Relaxed structures: I-42m Zr3GeO8(001) on R3m Sb2TeSe2(0001)

3 cells of Zr3GeO8(001) on 5 of Sb2TeSe2(0001), with [1-10] along [10-10]; the film is strained by +0.6% and −3.2% in the plane and +1.1% along its normal. The learned potential PET-MAD placed the film on the substrate, for up to three pairs of terminations. DFT then relaxed up to 6 Å on each side of the interface, with the rest of the substrate held and the rest of the film rigid, and the same atoms of each slab alone.

The interface (12 Ge, 96 O, 30 Sb, 30 Se, 15 Te and 36 Zr atoms), relaxed in r2SCAN+rVV10:
219
Lattice="0 7.1247 0 -10.2837 -3.5624 0 0 0 64" pbc="T T F"
Se -10.279 -1.188 7.008
Se -6.165 -1.188 7.008
Se -8.222 2.375 7.008
Se -4.108 2.375 7.008
Se -2.052 5.937 7.008
Sb -8.225 0 8.504
Sb -4.111 -0.001 8.504
Sb -10.281 3.562 8.504
Sb -6.168 3.562 8.504
Sb -2.054 3.562 8.504
Se -8.221 -2.373 10.334
Se -10.278 1.19 10.334
Se -6.165 1.19 10.334
Se -2.051 1.19 10.334
Se -4.108 4.752 10.334
Sb -6.17 -1.187 12.183
Sb -8.227 2.375 12.183
Sb -4.114 2.375 12.183
Sb 0 2.375 12.183
Sb -2.057 5.937 12.183
Te -8.227 0 13.953
Te -4.114 0 13.953
Te 0 0 13.953
Te -6.17 3.562 13.953
Te -2.057 3.562 13.953
Se -8.227 -2.375 16.941
Se -6.17 1.188 16.941
Se -2.057 1.187 16.941
Se -4.114 4.75 16.941
Se 0 4.75 16.941
Sb -6.17 -1.187 18.448
Sb -8.227 2.375 18.448
Sb -4.114 2.375 18.448
Sb 0 2.375 18.448
Sb -2.057 5.937 18.448
Se -8.227 0 20.254
Se -4.114 0 20.254
Se 0 0 20.254
Se -6.17 3.562 20.254
Se -2.057 3.562 20.254
Sb -8.227 -2.375 22.102
Sb -6.17 1.188 22.102
Sb -2.057 1.187 22.102
Sb -4.114 4.75 22.102
Sb 0 4.75 22.102
Te -6.17 -1.187 23.871
Te -8.227 2.375 23.871
Te -4.114 2.375 23.871
Te 0 2.375 23.871
Te -2.057 5.937 23.871
Se -8.227 0 26.86
Se -4.114 0 26.86
Se 0 0 26.86
Se -6.17 3.562 26.86
Se -2.057 3.562 26.86
Sb -8.227 -2.375 28.366
Sb -6.17 1.188 28.366
Sb -2.057 1.187 28.366
Sb -4.114 4.75 28.366
Sb 0 4.75 28.366
Se -6.177 -1.168 30.216
Se -4.112 2.347 30.203
Se -8.221 2.379 30.192
Se -0.005 2.372 30.188
Se -2.051 5.961 30.217
Sb -8.215 -0.01 32.019
Sb -4.111 -0.005 32.006
Sb -0.011 7.114 32.009
Sb -6.177 3.555 32.068
Sb -2.051 3.555 32.073
Te -8.204 -2.359 33.806
Te -6.19 1.185 33.791
Te -2.04 1.186 33.788
Te -4.108 4.729 33.828
Te -0.018 4.766 33.81
O -9.293 -0.579 36.584
O -5.629 -0.59 36.584
O -2.437 -0.592 36.584
O -9.057 2.977 36.583
O -5.865 3.005 36.584
O -2.201 3.006 36.585
Ge -4.033 -0.576 37.345
Ge -7.461 2.989 37.344
Ge -0.605 2.99 37.345
Zr -7.461 -0.582 37.531
Zr -4.033 3.004 37.531
Zr -0.605 6.54 37.531
O -4.034 0.969 38.276
O -7.455 1.447 38.283
O -0.608 1.446 38.28
O -7.467 4.524 38.293
O -0.602 4.523 38.297
O -4.033 5.017 38.301
O -8.8 -0.574 39.217
O -6.121 -0.573 39.217
O -1.944 -0.572 39.217
O -9.549 2.986 39.217
O -5.373 2.994 39.217
O -2.693 2.992 39.218
Zr -9.176 -2.36 40.094
Zr -9.168 1.203 40.1
Zr -5.75 1.209 40.091
Zr -2.311 1.209 40.096
Zr -5.738 4.772 40.102
Zr -2.322 4.77 40.098
O -4.032 0.859 41.062
O -7.457 1.639 41.054
O -0.6 1.639 41.053
O -7.46 4.424 41.069
O -0.604 4.424 41.071
O -4.028 5.199 41.062
O -8.92 -0.516 41.84
O -5.996 -0.527 41.84
O -2.064 -0.517 41.84
O -9.424 3.037 41.84
O -5.492 3.044 41.84
O -2.568 3.034 41.84
Ge -7.458 -0.53 42.813
Zr -4.029 -0.53 42.758
Zr -7.457 3.032 42.758
Ge -4.03 3.032 42.813
Zr -0.602 3.032 42.758
Ge -0.602 6.595 42.813
O -7.469 -2.063 43.715
O -7.454 1.003 43.717
O -0.598 1.003 43.717
O -4.041 1.499 43.715
O -4.026 4.565 43.717
O -0.614 5.062 43.715
O -9.531 -0.525 44.453
O -5.391 -0.536 44.454
O -2.675 -0.525 44.453
O -8.819 3.027 44.454
O -6.103 3.038 44.453
O -1.964 3.027 44.454
Zr -9.172 -2.31 45.384
Zr -9.171 1.251 45.396
Zr -5.744 1.252 45.384
Zr -2.316 1.251 45.396
Zr -5.744 4.814 45.396
Zr -2.316 4.815 45.384
O -7.464 -1.924 46.381
O -7.453 0.866 46.383
O -0.597 0.866 46.383
O -4.036 1.639 46.381
O -4.025 4.429 46.383
O -0.608 5.201 46.381
O -9.431 -0.518 47.11
O -5.485 -0.538 47.11
O -2.575 -0.518 47.11
O -8.913 3.024 47.11
O -6.003 3.044 47.11
O -2.057 3.024 47.11
Zr -7.457 -0.53 48.045
Zr -4.029 3.032 48.045
Zr -0.602 6.594 48.045
Ge -4.03 -0.53 48.1
Ge -7.458 3.032 48.1
Ge -0.602 3.032 48.1
O -7.454 -2.56 49.004
O -4.026 1.003 49.004
O -7.469 1.499 49.002
O -0.614 1.499 49.002
O -0.598 4.565 49.004
O -4.041 5.062 49.002
O -8.819 -0.536 49.741
O -6.103 -0.525 49.739
O -1.964 -0.536 49.741
O -9.531 3.038 49.739
O -5.391 3.027 49.741
O -2.675 3.038 49.739
Zr -9.171 -2.311 50.683
Zr -9.172 1.252 50.671
Zr -5.744 1.251 50.683
Zr -2.316 1.252 50.671
Zr -5.744 4.815 50.671
Zr -2.316 4.814 50.683
O -4.025 0.866 51.669
O -7.464 1.638 51.668
O -0.608 1.639 51.668
O -7.453 4.429 51.669
O -0.597 4.429 51.669
O -4.036 5.201 51.668
O -8.928 -0.535 52.407
O -5.988 -0.522 52.408
O -2.072 -0.535 52.407
O -9.416 3.041 52.408
O -5.5 3.027 52.407
O -2.56 3.041 52.408
Zr -4.029 -0.531 53.348
Zr -7.457 3.031 53.348
Zr -0.602 3.031 53.348
Ge -7.458 -0.531 53.375
Ge -4.03 3.032 53.375
Ge -0.602 6.594 53.375
O -7.457 -2.071 54.251
O -7.463 1.01 54.252
O -0.607 1.01 54.252
O -4.03 1.492 54.251
O -4.035 4.572 54.252
O -0.602 5.054 54.251
O -9.504 -0.531 55.079
O -5.417 -0.529 55.08
O -2.648 -0.531 55.079
O -8.845 3.033 55.08
O -6.076 3.031 55.079
O -1.99 3.033 55.08
Zr -9.175 -2.312 55.965
Zr -9.175 1.251 55.962
Zr -5.747 1.251 55.965
Zr -2.319 1.251 55.962
Zr -5.747 4.814 55.962
Zr -2.32 4.813 55.965
O -7.461 -2.186 56.973
O -7.462 1.125 56.974
O -0.606 1.125 56.974
O -4.033 1.377 56.973
O -4.034 4.688 56.974
O -0.605 4.939 56.973

The strained slab of I-42m Zr3GeO8(001) alone (12 Ge, 96 O and 36 Zr atoms), relaxed in r2SCAN+rVV10:
144
Lattice="0 7.1247 0 -10.2837 -3.5624 0 0 0 33.6" pbc="T T F"
O -9.309 -0.434 6.601
O -5.655 -0.433 6.601
O -2.454 -0.433 6.601
O -9.083 3.13 6.601
O -5.881 3.129 6.601
O -2.227 3.13 6.602
Ge -4.053 -0.434 7.359
Ge -7.481 3.128 7.359
Ge -0.625 3.128 7.36
Zr -7.481 -0.432 7.561
Zr -4.053 3.131 7.561
Zr -0.625 6.693 7.561
O -7.484 -2.459 8.306
O -4.056 1.103 8.306
O -7.484 1.593 8.31
O -0.628 1.593 8.31
O -0.628 4.665 8.306
O -4.056 5.156 8.31
O -8.819 -0.438 9.242
O -6.141 -0.438 9.247
O -1.963 -0.438 9.242
O -9.569 3.124 9.247
O -5.391 3.124 9.242
O -2.713 3.124 9.247
Zr -9.161 -2.218 10.122
Zr -5.733 1.345 10.122
Zr -9.181 1.351 10.124
Zr -2.325 1.351 10.123
Zr -5.753 4.913 10.123
Zr -2.305 4.907 10.122
O -4.031 0.875 11.075
O -7.457 1.653 11.097
O -0.601 1.652 11.097
O -7.459 4.438 11.075
O -0.603 4.438 11.075
O -4.029 5.215 11.097
O -8.918 -0.532 11.867
O -5.993 -0.538 11.868
O -2.062 -0.533 11.867
O -9.421 3.024 11.868
O -5.49 3.03 11.867
O -2.565 3.024 11.868
Ge -7.455 -0.521 12.84
Zr -4.027 -0.522 12.785
Zr -7.455 3.041 12.785
Ge -4.028 3.041 12.84
Zr -0.599 3.041 12.785
Ge -0.6 6.603 12.84
O -7.467 -2.054 13.743
O -7.451 1.011 13.744
O -0.596 1.011 13.744
O -4.039 1.508 13.743
O -4.024 4.574 13.744
O -0.611 5.071 13.743
O -9.528 -0.516 14.48
O -5.389 -0.527 14.481
O -2.672 -0.516 14.48
O -8.817 3.035 14.481
O -6.1 3.047 14.48
O -1.961 3.035 14.481
Zr -9.169 -2.301 15.411
Zr -9.169 1.26 15.424
Zr -5.742 1.261 15.411
Zr -2.313 1.26 15.424
Zr -5.741 4.822 15.424
Zr -2.314 4.824 15.411
O -7.462 -1.915 16.408
O -7.45 0.875 16.41
O -0.594 0.875 16.41
O -4.034 1.647 16.408
O -4.022 4.438 16.41
O -0.606 5.21 16.408
O -9.429 -0.509 17.137
O -5.483 -0.529 17.137
O -2.573 -0.509 17.137
O -8.911 3.033 17.137
O -2.055 3.033 17.137
O -6.001 3.053 17.137
Zr -7.455 -0.522 18.072
Ge -4.028 -0.521 18.127
Ge -7.455 3.041 18.127
Zr -4.027 3.041 18.072
Ge -0.6 3.041 18.127
Zr -0.599 6.603 18.072
O -7.451 -2.551 19.031
O -4.024 1.011 19.031
O -7.467 1.508 19.029
O -0.611 1.508 19.029
O -0.596 4.574 19.031
O -4.039 5.071 19.029
O -8.817 -0.527 19.768
O -6.1 -0.516 19.767
O -1.961 -0.527 19.768
O -9.528 3.047 19.767
O -5.389 3.035 19.768
O -2.672 3.047 19.767
Zr -9.169 -2.302 20.71
Zr -9.169 1.261 20.698
Zr -5.741 1.26 20.71
Zr -2.314 1.261 20.698
Zr -5.742 4.824 20.698
Zr -2.313 4.822 20.71
O -4.022 0.875 21.696
O -7.462 1.647 21.695
O -0.606 1.647 21.695
O -7.45 4.437 21.696
O -0.594 4.438 21.696
O -4.034 5.21 21.695
O -8.925 -0.527 22.434
O -5.986 -0.513 22.435
O -2.069 -0.526 22.434
O -9.414 3.05 22.435
O -5.497 3.036 22.434
O -2.558 3.05 22.435
Ge -7.455 -0.522 23.402
Zr -4.027 -0.523 23.375
Zr -7.455 3.04 23.375
Ge -4.028 3.04 23.402
Zr -0.599 3.04 23.375
Ge -0.6 6.603 23.402
O -7.455 -2.062 24.278
O -7.461 1.019 24.279
O -0.605 1.019 24.279
O -4.027 1.5 24.278
O -4.033 4.581 24.279
O -0.599 5.063 24.278
O -9.501 -0.522 25.106
O -5.415 -0.52 25.107
O -2.646 -0.522 25.106
O -8.843 3.042 25.107
O -6.074 3.04 25.106
O -1.987 3.042 25.107
Zr -9.173 -2.303 25.992
Zr -9.172 1.26 25.989
Zr -5.745 1.26 25.992
Zr -2.316 1.26 25.989
Zr -5.744 4.822 25.989
Zr -2.317 4.822 25.992
O -7.458 -2.177 27
O -7.459 1.134 27.002
O -0.603 1.134 27.002
O -4.03 1.385 27
O -4.031 4.697 27.002
O -0.602 4.948 27

The interface (12 Ge, 96 O, 30 Sb, 30 Se, 15 Te and 36 Zr atoms), relaxed in r2SCAN+rVV10:
219
Lattice="0 7.1247 0 -10.2837 -3.5624 0 0 0 64" pbc="T T F"
Se -10.279 -1.188 7.004
Se -6.165 -1.188 7.004
Se -8.222 2.375 7.004
Se -4.108 2.375 7.004
Se -2.052 5.937 7.004
Sb -8.225 0 8.499
Sb -4.111 -0.001 8.499
Sb -10.281 3.562 8.499
Sb -6.168 3.562 8.499
Sb -2.054 3.562 8.499
Se -8.221 -2.373 10.33
Se -10.278 1.19 10.33
Se -6.165 1.19 10.33
Se -2.051 1.19 10.33
Se -4.108 4.752 10.33
Sb -6.17 -1.187 12.178
Sb -8.227 2.375 12.178
Sb -4.114 2.375 12.178
Sb 0 2.375 12.178
Sb -2.057 5.937 12.178
Te -8.227 0 13.948
Te -4.114 0 13.948
Te 0 0 13.948
Te -6.17 3.562 13.948
Te -2.057 3.562 13.948
Se -8.227 -2.375 16.936
Se -6.17 1.188 16.936
Se -2.057 1.187 16.936
Se -4.114 4.75 16.936
Se 0 4.75 16.936
Sb -6.17 -1.187 18.443
Sb -8.227 2.375 18.443
Sb -4.114 2.375 18.443
Sb 0 2.375 18.443
Sb -2.057 5.937 18.443
Se -8.227 0 20.25
Se -4.114 0 20.25
Se 0 0 20.25
Se -6.17 3.562 20.25
Se -2.057 3.562 20.25
Sb -8.227 -2.375 22.097
Sb -6.17 1.188 22.097
Sb -2.057 1.187 22.097
Sb -4.114 4.75 22.097
Sb 0 4.75 22.097
Te -6.17 -1.187 23.867
Te -8.227 2.375 23.867
Te -4.114 2.375 23.867
Te 0 2.375 23.867
Te -2.057 5.937 23.867
Se -8.227 0 26.855
Se -4.114 0 26.855
Se 0 0 26.855
Se -6.17 3.562 26.855
Se -2.057 3.562 26.855
Sb -8.227 -2.375 28.362
Sb -6.17 1.188 28.362
Sb -2.057 1.187 28.362
Sb -4.114 4.75 28.362
Sb 0 4.75 28.362
Se -6.164 -1.169 30.184
Se -4.114 2.323 30.173
Se -8.225 2.382 30.219
Se -0.002 2.382 30.219
Se -2.062 5.956 30.184
Sb -8.241 -0.023 31.991
Sb -10.27 3.539 31.991
Sb -4.113 0.018 32.052
Sb -6.166 3.557 32.059
Sb -2.061 3.556 32.058
Te -8.205 -2.402 33.766
Te -6.186 1.216 33.795
Te -2.038 1.216 33.795
Te -0.02 4.722 33.764
Te -4.112 4.748 33.875
O -9.258 -1.585 36.596
O -5.859 -0.445 36.553
O -2.401 -0.443 36.554
O -9.287 1.978 36.597
O -6.703 3.178 36.826
O -1.556 3.18 36.826
Zr -9.581 0.208 37.484
Zr -6.072 1.315 37.55
Zr -2.187 1.317 37.55
Zr -8.963 3.771 37.485
Zr -5.902 4.978 37.546
Zr -2.357 4.98 37.546
O -4.129 1.555 38.143
O -4.13 4.294 38.246
O -7.715 0.524 38.417
O -0.545 0.524 38.418
O -7.551 -2.227 38.64
O -0.708 4.898 38.641
O -5.589 -0.694 39.251
O -2.671 -0.696 39.252
O -9.588 -0.764 39.402
O -6.077 2.6 39.377
O -2.183 2.6 39.378
O -8.955 2.798 39.402
Zr -4.13 2.775 40.147
Zr -7.594 -0.783 40.193
Ge -4.13 -0.759 40.249
Zr -0.666 6.341 40.194
Ge -7.514 2.774 40.385
Ge -0.746 2.774 40.386
O -4.133 4.774 41.044
O -4.128 0.797 41.091
O -7.566 1.214 41.205
O -0.696 1.214 41.205
O -7.518 4.325 41.222
O -0.74 4.325 41.223
O -8.925 -0.794 41.92
O -6.135 -0.782 41.883
O -9.618 2.773 41.92
O -5.489 2.777 41.91
O -2.77 2.781 41.909
O -2.125 6.338 41.884
Zr -9.27 0.995 42.846
Zr -2.414 0.995 42.846
Zr -5.842 4.557 42.846
Zr -9.27 -2.569 42.858
Zr -5.842 0.994 42.858
Zr -2.414 4.556 42.858
O -4.123 0.608 43.845
O -7.562 1.381 43.843
O -0.706 1.381 43.843
O -7.551 4.171 43.845
O -0.695 4.171 43.845
O -4.134 4.943 43.843
O -9.011 -0.796 44.572
O -6.101 -0.776 44.572
O -9.529 2.786 44.572
O -5.583 2.767 44.572
O -2.673 2.786 44.572
O -2.155 6.329 44.572
Zr -4.128 -0.788 45.507
Zr -7.556 2.774 45.507
Zr -0.7 2.774 45.507
Ge -7.556 -0.788 45.562
Ge -4.128 2.774 45.562
Ge -0.7 6.337 45.562
O -7.567 -2.321 46.464
O -7.552 0.745 46.466
O -0.696 0.745 46.466
O -4.139 1.241 46.464
O -4.124 4.307 46.466
O -0.712 4.804 46.464
O -9.629 -0.783 47.202
O -5.489 -0.794 47.203
O -2.773 -0.782 47.202
O -8.917 2.769 47.203
O -6.201 2.78 47.202
O -2.062 2.769 47.203
Zr -9.27 -2.568 48.133
Zr -9.27 0.993 48.145
Zr -5.842 0.995 48.133
Zr -2.414 0.993 48.145
Zr -5.842 4.556 48.145
Zr -2.414 4.557 48.133
O -7.562 -2.182 49.13
O -7.551 0.608 49.131
O -0.695 0.608 49.131
O -4.134 1.381 49.13
O -4.123 4.171 49.131
O -0.706 4.943 49.13
O -9.529 -0.776 49.858
O -5.583 -0.796 49.858
O -2.673 -0.776 49.858
O -9.011 2.767 49.858
O -6.101 2.786 49.858
O -2.155 2.766 49.858
Zr -7.556 -0.788 50.794
Ge -4.128 -0.788 50.848
Ge -7.556 2.775 50.848
Zr -4.128 2.774 50.794
Ge -0.7 2.774 50.848
Zr -0.7 6.336 50.794
O -4.124 0.745 51.752
O -7.567 1.241 51.751
O -0.712 1.242 51.751
O -7.552 4.307 51.752
O -0.696 4.307 51.752
O -4.139 4.804 51.751
O -8.91 -0.79 52.511
O -6.208 -0.785 52.512
O -9.636 2.777 52.512
O -5.482 2.772 52.511
O -2.78 2.777 52.512
O -2.054 6.335 52.511
Zr -9.271 -2.569 53.436
Zr -9.272 0.993 53.432
Zr -5.843 0.993 53.436
Zr -2.416 0.993 53.432
Zr -5.844 4.556 53.432
Zr -2.415 4.556 53.436
O -4.129 0.583 54.374
O -7.559 1.409 54.372
O -0.703 1.409 54.372
O -7.557 4.145 54.374
O -0.702 4.145 54.374
O -4.131 4.971 54.372
O -9.031 -0.784 55.286
O -6.083 -0.782 55.287
O -9.511 2.78 55.287
O -5.603 2.778 55.286
O -2.655 2.78 55.287
O -2.175 6.34 55.286
Zr -4.129 -0.786 56.055
Zr -7.557 2.777 56.055
Zr -0.702 2.777 56.055
Ge -7.558 -0.785 56.297
Ge -4.13 2.777 56.297
Ge -0.702 6.34 56.297
O -7.557 -2.438 56.99
O -7.559 0.869 56.991
O -0.704 0.869 56.991
O -4.129 1.125 56.99
O -4.131 4.431 56.991
O -0.701 4.687 56.99

The strained slab of I-42m Zr3GeO8(001) alone (12 Ge, 96 O and 36 Zr atoms), relaxed in r2SCAN+rVV10:
144
Lattice="0 7.1247 0 -10.2837 -3.5624 0 0 0 33.6" pbc="T T F"
O -5.91 -1.634 6.611
O -9.257 -0.413 6.577
O -5.775 1.928 6.612
O -2.426 3.148 6.576
O -3.278 -0.398 6.863
O -8.404 3.166 6.864
Zr -5.524 0.163 7.491
Zr -6.16 3.725 7.491
Zr -9.187 -2.119 7.574
Zr -9.037 1.311 7.613
Zr -2.496 1.442 7.573
Zr -2.646 4.871 7.614
O -0.699 0.759 8.206
O -0.699 5.123 8.213
O -7.387 0.513 8.453
O -4.297 4.076 8.452
O -7.56 -2.243 8.69
O -4.122 1.32 8.69
O -9.523 -0.689 9.281
O -2.16 2.875 9.28
O -5.522 -0.776 9.436
O -9.036 2.602 9.428
O -6.16 2.786 9.436
O -2.646 6.164 9.428
Zr -7.51 -0.793 10.229
Zr -4.172 2.769 10.229
Zr -0.7 6.322 10.192
Ge -0.7 2.8 10.28
Ge -4.088 -0.791 10.427
Ge -7.594 2.771 10.428
O -0.703 1.204 11.061
O -0.697 4.35 11.131
O -7.55 1.209 11.246
O -4.134 4.771 11.245
O -4.091 0.756 11.269
O -7.589 4.318 11.27
O -8.98 -0.795 11.92
O -2.701 2.772 11.92
O -6.186 -0.796 11.959
O -9.629 2.775 11.956
O -5.495 2.762 11.959
O -2.053 6.333 11.955
Zr -9.265 -2.576 12.898
Zr -9.265 0.987 12.886
Zr -5.837 0.986 12.898
Zr -2.409 0.987 12.886
Zr -5.837 4.55 12.886
Zr -2.409 4.548 12.898
O -4.118 0.601 13.884
O -7.557 1.373 13.883
O -0.702 1.373 13.883
O -7.546 4.163 13.884
O -0.69 4.163 13.884
O -4.129 4.936 13.883
O -9.006 -0.803 14.611
O -6.096 -0.783 14.611
O -9.524 2.779 14.611
O -5.579 2.759 14.611
O -2.669 2.779 14.611
O -2.151 6.321 14.611
Zr -4.123 -0.796 15.547
Zr -7.551 2.767 15.547
Zr -0.695 2.767 15.547
Ge -7.551 -0.795 15.601
Ge -4.123 2.767 15.601
Ge -0.695 6.329 15.601
O -7.562 -2.328 16.504
O -7.547 0.737 16.505
O -0.691 0.737 16.505
O -4.135 1.234 16.504
O -4.119 4.3 16.505
O -0.707 4.796 16.504
O -9.624 -0.79 17.241
O -5.485 -0.801 17.242
O -2.768 -0.79 17.241
O -8.912 2.761 17.242
O -6.196 2.772 17.241
O -2.057 2.761 17.242
Zr -9.265 -2.575 18.173
Zr -9.265 0.986 18.185
Zr -5.837 0.987 18.173
Zr -2.409 0.986 18.185
Zr -5.837 4.548 18.185
Zr -2.409 4.55 18.173
O -7.557 -2.189 19.169
O -7.546 0.601 19.171
O -0.69 0.601 19.171
O -4.129 1.373 19.169
O -4.118 4.163 19.171
O -0.702 4.936 19.169
O -9.524 -0.783 19.898
O -5.579 -0.803 19.898
O -2.669 -0.783 19.898
O -9.006 2.759 19.898
O -6.096 2.779 19.898
O -2.151 2.759 19.898
Zr -7.551 -0.796 20.833
Zr -4.123 2.767 20.833
Zr -0.695 6.329 20.833
Ge -4.123 -0.795 20.888
Ge -7.551 2.767 20.888
Ge -0.695 2.767 20.888
O -4.119 0.737 21.792
O -7.562 1.234 21.79
O -0.707 1.234 21.79
O -7.547 4.3 21.792
O -0.691 4.3 21.792
O -4.135 4.796 21.79
O -8.905 -0.798 22.551
O -6.203 -0.792 22.551
O -9.631 2.77 22.551
O -5.477 2.765 22.551
O -2.775 2.77 22.551
O -2.05 6.327 22.551
Zr -9.266 -2.576 23.476
Zr -9.267 0.986 23.472
Zr -5.838 0.986 23.476
Zr -2.411 0.986 23.472
Zr -5.839 4.548 23.472
Zr -2.41 4.548 23.476
O -4.125 0.575 24.414
O -7.554 1.402 24.411
O -0.698 1.402 24.411
O -7.552 4.138 24.414
O -0.697 4.138 24.414
O -4.126 4.964 24.411
O -9.026 -0.792 25.326
O -6.078 -0.79 25.327
O -9.506 2.773 25.327
O -5.598 2.771 25.326
O -2.65 2.773 25.327
O -2.17 6.333 25.326
Zr -4.125 -0.793 26.094
Zr -7.552 2.769 26.094
Zr -0.697 2.769 26.094
Ge -7.553 -0.792 26.337
Ge -4.125 2.77 26.337
Ge -0.697 6.332 26.337
O -7.552 -2.445 27.03
O -7.554 0.861 27.03
O -0.699 0.861 27.03
O -4.124 1.117 27.03
O -4.127 4.424 27.03
O -0.696 4.68 27.03
